Relaxed crystal structures

TaC (P63/mmc), relaxed in r2SCAN:
{"group": "P6_3/mmc", "cell": {"a": 3.145, "c": 31.102}, "sites": [["Ta", "2a", 0, 0, 0], ["Ta", "4f", "1/3", "2/3", 0.0828], ["Ta", "4f", "1/3", "2/3", 0.6662], ["Ta", "2b", 0, 0, 0.25], ["C", "4f", "1/3", "2/3", 0.5413], ["C", "4e", 0, 0, 0.1249], ["C", "4f", "1/3", "2/3", 0.2067]]}

TaC (R-3m), relaxed in r2SCAN:
{"group": "R-3m", "cell": {"a": 3.142, "c": 77.875}, "sites": [["Ta", "3a", 0, 0, 0], ["Ta", "3b", 0, 0, 0.5], ["Ta", "6c", 0, 0, 0.3664], ["Ta", "6c", 0, 0, 0.2669], ["Ta", "6c", 0, 0, 0.0999], ["Ta", "6c", 0, 0, 0.1999], ["C", "6c", 0, 0, 0.3168], ["C", "6c", 0, 0, 0.0499], ["C", "6c", 0, 0, 0.416], ["C", "6c", 0, 0, 0.4505], ["C", "6c", 0, 0, 0.1499]]}
